Relaxed structures from a DFT study of HCl adsorbed on fluorinated anatase TiO2(101), with 5.2 terminal F and 5.2 bridging F per nm²

They can include metastable forms and reference structures, such as a clean host or a free molecule. Learned potentials proposed many of the starting structures, and made any amorphous part.

A slab (ClF24HO84Ti48), relaxed in r2SCAN+rVV10 with the first 42 atoms held:
158
Lattice="11.3252 0 0 0 10.2475 0 0 0 32" pbc="T T F"
F 3.767 3.546 5.002
F 7.538 3.544 5.002
F 11.314 3.545 5
F 1.879 8.669 5.002
F 5.65 8.667 5.001
F 9.429 8.669 5.001
F 3.764 1.224 6.089
F 7.542 1.224 6.09
F 11.317 1.224 6.089
F 1.877 6.347 6.089
F 5.652 6.347 6.089
F 9.429 6.348 6.089
Ti 3.766 3.128 6.697
Ti 7.542 3.128 6.697
Ti 11.317 3.127 6.695
Ti 1.878 8.25 6.697
Ti 5.652 8.25 6.696
Ti 9.428 8.251 6.696
O 1.878 3.411 6.979
O 5.653 3.412 6.982
O 9.428 3.411 6.98
O 3.765 8.535 6.982
O 7.541 8.535 6.98
O 11.316 8.536 6.98
O 3.765 4.921 7.495
O 7.541 4.921 7.494
O 11.316 4.92 7.494
O 1.878 10.044 7.495
O 5.653 10.044 7.493
O 9.428 10.045 7.494
Ti 3.766 0.142 7.724
Ti 7.541 0.141 7.724
Ti 11.317 0.142 7.724
Ti 1.879 5.265 7.725
Ti 5.654 5.265 7.725
Ti 9.43 5.266 7.725
O 3.767 1.957 8.402
O 7.542 1.957 8.403
O 11.316 1.958 8.403
O 1.879 7.081 8.402
O 5.655 7.081 8.403
O 9.43 7.081 8.403
O 1.878 4.925 9.568
O 5.653 4.925 9.568
O 9.429 4.925 9.567
O 3.766 10.049 9.567
O 7.54 10.048 9.567
O 11.316 10.049 9.567
Ti 3.766 1.676 10.265
Ti 7.541 1.676 10.264
Ti 11.316 1.676 10.264
Ti 1.879 6.8 10.265
Ti 5.654 6.8 10.265
Ti 9.429 6.8 10.265
O 1.879 2.019 10.468
O 5.654 2.019 10.469
O 9.429 2.019 10.469
O 3.766 7.143 10.467
O 7.541 7.143 10.468
O 11.317 7.143 10.468
O 3.766 3.509 11.025
O 7.541 3.509 11.024
O 11.316 3.509 11.025
O 1.879 8.633 11.025
O 5.654 8.632 11.025
O 9.429 8.633 11.025
Ti 1.879 3.854 11.223
Ti 5.654 3.855 11.223
Ti 9.429 3.854 11.221
Ti 3.766 8.979 11.22
Ti 7.541 8.979 11.221
Ti 11.317 8.979 11.221
O 3.766 0.588 11.907
O 7.541 0.589 11.907
O 11.317 0.589 11.907
O 1.88 5.713 11.907
O 5.653 5.713 11.907
O 9.429 5.712 11.907
O 1.878 3.556 13.095
O 5.654 3.556 13.095
O 9.429 3.555 13.094
O 3.766 8.677 13.095
O 7.541 8.679 13.095
O 11.317 8.679 13.094
Ti 3.766 0.286 13.775
Ti 7.541 0.287 13.774
Ti 11.316 0.287 13.774
Ti 1.878 5.409 13.774
Ti 5.654 5.409 13.775
Ti 9.429 5.41 13.775
O 1.879 0.633 13.977
O 5.654 0.633 13.977
O 9.429 0.635 13.976
O 3.766 5.759 13.977
O 7.541 5.758 13.977
O 11.317 5.758 13.977
O 3.766 2.121 14.531
O 7.541 2.121 14.539
O 11.317 2.122 14.539
O 1.879 7.245 14.539
O 5.653 7.245 14.539
O 9.429 7.245 14.537
Ti 9.429 2.459 14.748
Ti 3.766 7.585 14.744
Ti 7.541 7.583 14.749
Ti 11.317 7.583 14.749
Ti 1.879 2.457 14.751
Ti 5.653 2.457 14.751
O 1.881 4.346 15.431
O 5.651 4.346 15.431
O 9.429 4.347 15.428
O 3.766 9.47 15.431
O 7.543 9.471 15.429
O 11.315 9.471 15.429
O 1.888 2.187 16.608
O 5.644 2.188 16.608
O 9.429 2.192 16.608
O 3.766 7.313 16.612
O 7.541 7.315 16.609
O 11.316 7.315 16.609
Ti 1.876 4.026 17.26
Ti 5.656 4.026 17.26
Ti 9.429 4.033 17.26
Ti 3.766 9.163 17.264
Ti 7.54 9.161 17.261
Ti 11.317 9.162 17.261
O 3.766 4.356 17.526
O 7.542 4.369 17.505
O 11.316 4.368 17.505
O 1.88 9.494 17.509
O 5.653 9.494 17.509
O 9.429 9.49 17.513
O 7.542 0.757 18.028
O 11.316 0.757 18.028
O 1.881 5.877 18.026
O 5.651 5.877 18.027
O 9.429 5.879 18.035
O 3.766 0.754 18.055
Ti 1.877 1.032 18.347
Ti 5.655 1.032 18.348
Ti 9.429 1.035 18.328
Ti 3.766 6.162 18.304
Ti 7.541 6.16 18.323
Ti 11.317 6.16 18.323
F 1.841 2.931 18.908
F 5.692 2.931 18.908
F 9.429 2.94 18.907
F 3.766 8.063 18.906
F 7.538 8.064 18.906
F 11.32 8.064 18.906
F 1.849 0.568 20.026
F 5.683 0.567 20.026
F 9.429 0.611 20.02
F 0.004 5.736 20.016
F 3.766 5.75 20.021
F 7.53 5.735 20.016
H 3.766 4.095 21.261
Cl 3.768 2.851 21.577

A slab (ClF24HO84Ti48), relaxed in r2SCAN+rVV10 with the first 42 atoms held:
158
Lattice="11.3252 0 0 0 10.2475 0 0 0 32" pbc="T T F"
F 3.767 3.546 5.002
F 7.538 3.544 5.002
F 11.314 3.545 5
F 1.879 8.669 5.002
F 5.65 8.667 5.001
F 9.429 8.669 5.001
F 3.764 1.224 6.089
F 7.542 1.224 6.09
F 11.317 1.224 6.089
F 1.877 6.347 6.089
F 5.652 6.347 6.089
F 9.429 6.348 6.089
Ti 3.766 3.128 6.697
Ti 7.542 3.128 6.697
Ti 11.317 3.127 6.695
Ti 1.878 8.25 6.697
Ti 5.652 8.25 6.696
Ti 9.428 8.251 6.696
O 1.878 3.411 6.979
O 5.653 3.412 6.982
O 9.428 3.411 6.98
O 3.765 8.535 6.982
O 7.541 8.535 6.98
O 11.316 8.536 6.98
O 3.765 4.921 7.495
O 7.541 4.921 7.494
O 11.316 4.92 7.494
O 1.878 10.044 7.495
O 5.653 10.044 7.493
O 9.428 10.045 7.494
Ti 3.766 0.142 7.724
Ti 7.541 0.141 7.724
Ti 11.317 0.142 7.724
Ti 1.879 5.265 7.725
Ti 5.654 5.265 7.725
Ti 9.43 5.266 7.725
O 3.767 1.957 8.402
O 7.542 1.957 8.403
O 11.316 1.958 8.403
O 1.879 7.081 8.402
O 5.655 7.081 8.403
O 9.43 7.081 8.403
O 1.878 4.925 9.568
O 5.653 4.925 9.568
O 9.429 4.925 9.568
O 3.766 10.049 9.567
O 7.541 10.048 9.567
O 11.316 10.049 9.567
Ti 3.766 1.676 10.265
Ti 7.541 1.676 10.264
Ti 11.316 1.677 10.265
Ti 1.879 6.8 10.265
Ti 5.654 6.8 10.265
Ti 9.429 6.799 10.265
O 1.879 2.019 10.468
O 5.654 2.019 10.468
O 9.429 2.019 10.469
O 3.766 7.143 10.468
O 7.542 7.143 10.468
O 11.316 7.143 10.468
O 3.766 3.509 11.024
O 7.541 3.509 11.024
O 11.316 3.508 11.025
O 1.879 8.633 11.025
O 5.654 8.632 11.025
O 9.429 8.633 11.025
Ti 1.879 3.854 11.223
Ti 5.654 3.855 11.221
Ti 9.429 3.854 11.223
Ti 3.766 8.979 11.221
Ti 7.541 8.979 11.221
Ti 11.316 8.979 11.22
O 3.766 0.589 11.906
O 7.541 0.589 11.907
O 11.317 0.587 11.907
O 1.878 5.713 11.907
O 5.654 5.712 11.907
O 9.43 5.713 11.907
O 1.88 3.556 13.095
O 5.654 3.555 13.094
O 9.428 3.556 13.095
O 3.766 8.679 13.094
O 7.542 8.679 13.094
O 11.316 8.677 13.095
Ti 3.767 0.286 13.774
Ti 7.541 0.286 13.774
Ti 11.316 0.286 13.775
Ti 1.879 5.409 13.774
Ti 5.654 5.41 13.774
Ti 9.428 5.409 13.774
O 1.879 0.632 13.977
O 5.654 0.635 13.976
O 9.429 0.632 13.977
O 3.766 5.758 13.977
O 7.542 5.758 13.977
O 11.316 5.759 13.977
O 3.766 2.121 14.539
O 7.542 2.121 14.539
O 11.316 2.121 14.531
O 1.878 7.245 14.539
O 5.654 7.245 14.537
O 9.429 7.245 14.539
Ti 5.654 2.459 14.748
Ti 3.766 7.583 14.749
Ti 7.542 7.583 14.749
Ti 11.316 7.585 14.745
Ti 1.878 2.457 14.75
Ti 9.43 2.457 14.751
O 1.876 4.346 15.431
O 5.654 4.347 15.428
O 9.432 4.346 15.431
O 3.768 9.47 15.429
O 7.54 9.47 15.429
O 11.316 9.47 15.431
O 1.869 2.187 16.608
O 5.654 2.192 16.608
O 9.438 2.187 16.608
O 3.766 7.315 16.609
O 7.542 7.315 16.609
O 11.316 7.313 16.612
Ti 1.881 4.026 17.26
Ti 5.654 4.033 17.26
Ti 9.426 4.026 17.26
Ti 3.765 9.161 17.261
Ti 7.542 9.161 17.261
Ti 11.316 9.163 17.265
O 3.767 4.368 17.505
O 7.541 4.368 17.505
O 11.316 4.356 17.527
O 1.878 9.494 17.509
O 5.654 9.49 17.513
O 9.43 9.494 17.509
O 3.767 0.757 18.028
O 7.541 0.757 18.028
O 1.876 5.877 18.026
O 5.654 5.879 18.035
O 9.432 5.876 18.026
O 11.316 0.754 18.055
Ti 1.88 1.032 18.348
Ti 5.654 1.035 18.328
Ti 9.427 1.032 18.348
Ti 3.766 6.16 18.323
Ti 7.542 6.159 18.323
Ti 11.317 6.162 18.304
F 1.916 2.931 18.908
F 5.654 2.94 18.906
F 9.392 2.931 18.908
F 3.763 8.063 18.906
F 7.545 8.063 18.906
F 11.316 8.063 18.906
F 1.908 0.567 20.026
F 5.654 0.611 20.02
F 9.399 0.567 20.026
F 3.754 5.736 20.016
F 7.554 5.735 20.016
F 11.316 5.75 20.021
H 11.315 4.091 21.257
Cl 11.316 2.848 21.577

A slab (ClF24HO84Ti48), relaxed in r2SCAN+rVV10 with the first 42 atoms held:
158
Lattice="11.3252 0 0 0 10.2475 0 0 0 32" pbc="T T F"
F 3.767 3.546 5.002
F 7.538 3.544 5.002
F 11.314 3.545 5
F 1.879 8.669 5.002
F 5.65 8.667 5.001
F 9.429 8.669 5.001
F 3.764 1.224 6.089
F 7.542 1.224 6.09
F 11.317 1.224 6.089
F 1.877 6.347 6.089
F 5.652 6.347 6.089
F 9.429 6.348 6.089
Ti 3.766 3.128 6.697
Ti 7.542 3.128 6.697
Ti 11.317 3.127 6.695
Ti 1.878 8.25 6.697
Ti 5.652 8.25 6.696
Ti 9.428 8.251 6.696
O 1.878 3.411 6.979
O 5.653 3.412 6.982
O 9.428 3.411 6.98
O 3.765 8.535 6.982
O 7.541 8.535 6.98
O 11.316 8.536 6.98
O 3.765 4.921 7.495
O 7.541 4.921 7.494
O 11.316 4.92 7.494
O 1.878 10.044 7.495
O 5.653 10.044 7.493
O 9.428 10.045 7.494
Ti 3.766 0.142 7.724
Ti 7.541 0.141 7.724
Ti 11.317 0.142 7.724
Ti 1.879 5.265 7.725
Ti 5.654 5.265 7.725
Ti 9.43 5.266 7.725
O 3.767 1.957 8.402
O 7.542 1.957 8.403
O 11.316 1.958 8.403
O 1.879 7.081 8.402
O 5.655 7.081 8.403
O 9.43 7.081 8.403
O 1.878 4.925 9.568
O 5.653 4.925 9.568
O 9.429 4.925 9.568
O 3.766 10.049 9.567
O 7.54 10.048 9.567
O 11.316 10.049 9.567
Ti 3.766 1.676 10.264
Ti 7.541 1.676 10.264
Ti 11.316 1.677 10.264
Ti 1.879 6.8 10.265
Ti 5.654 6.8 10.265
Ti 9.429 6.8 10.265
O 1.879 2.02 10.468
O 5.654 2.02 10.468
O 9.429 2.019 10.469
O 3.766 7.143 10.467
O 7.542 7.143 10.469
O 11.316 7.143 10.468
O 3.766 3.509 11.026
O 7.541 3.509 11.025
O 11.316 3.509 11.025
O 1.879 8.633 11.024
O 5.654 8.632 11.025
O 9.429 8.633 11.025
Ti 1.879 3.855 11.223
Ti 5.654 3.855 11.222
Ti 9.429 3.854 11.222
Ti 3.766 8.978 11.221
Ti 7.541 8.979 11.221
Ti 11.316 8.979 11.221
O 3.766 0.588 11.906
O 7.541 0.589 11.907
O 11.317 0.589 11.906
O 1.879 5.713 11.907
O 5.654 5.712 11.908
O 9.429 5.712 11.907
O 1.878 3.556 13.095
O 5.655 3.555 13.096
O 9.428 3.554 13.094
O 3.766 8.678 13.094
O 7.541 8.679 13.095
O 11.317 8.679 13.094
Ti 3.766 0.286 13.773
Ti 7.541 0.287 13.774
Ti 11.317 0.287 13.774
Ti 1.879 5.41 13.775
Ti 5.654 5.41 13.776
Ti 9.429 5.41 13.775
O 1.879 0.634 13.976
O 5.654 0.634 13.976
O 9.429 0.636 13.975
O 3.766 5.759 13.977
O 7.541 5.757 13.978
O 11.317 5.758 13.977
O 3.766 2.122 14.532
O 7.54 2.122 14.541
O 11.317 2.122 14.539
O 1.879 7.246 14.539
O 5.654 7.245 14.539
O 9.429 7.245 14.537
Ti 5.652 2.459 14.747
Ti 9.429 2.459 14.748
Ti 3.766 7.584 14.749
Ti 7.541 7.583 14.748
Ti 11.317 7.584 14.748
Ti 1.88 2.458 14.751
O 1.883 4.347 15.432
O 5.649 4.345 15.433
O 9.43 4.347 15.428
O 3.767 9.471 15.428
O 7.544 9.471 15.429
O 11.314 9.471 15.429
O 1.887 2.188 16.608
O 5.644 2.186 16.609
O 9.429 2.192 16.61
O 3.765 7.316 16.611
O 7.542 7.315 16.609
O 11.316 7.316 16.608
Ti 1.878 4.029 17.263
Ti 5.654 4.035 17.266
Ti 9.43 4.035 17.26
Ti 3.764 9.159 17.26
Ti 7.544 9.158 17.26
Ti 11.318 9.159 17.26
O 3.766 4.354 17.535
O 7.543 4.372 17.503
O 11.316 4.369 17.507
O 1.879 9.493 17.506
O 5.654 9.495 17.506
O 9.43 9.49 17.513
O 3.766 0.757 18.04
O 7.542 0.755 18.031
O 11.317 0.755 18.033
O 1.88 5.878 18.026
O 5.651 5.877 18.031
O 9.43 5.881 18.033
Ti 1.88 1.034 18.34
Ti 5.656 1.037 18.315
Ti 9.432 1.037 18.327
Ti 3.764 6.159 18.329
Ti 7.542 6.159 18.326
Ti 11.318 6.159 18.325
F 1.836 2.93 18.907
F 5.706 2.934 18.901
F 9.428 2.941 18.907
F 3.769 8.07 18.906
F 7.537 8.064 18.907
F 11.321 8.063 18.907
F 1.877 0.574 20.022
F 5.649 0.606 20.021
F 9.426 0.615 20.021
F 7.54 5.734 20.018
F 11.322 5.735 20.018
F 3.754 5.77 20.029
H 4.422 1.771 21.597
Cl 3.842 2.913 21.576
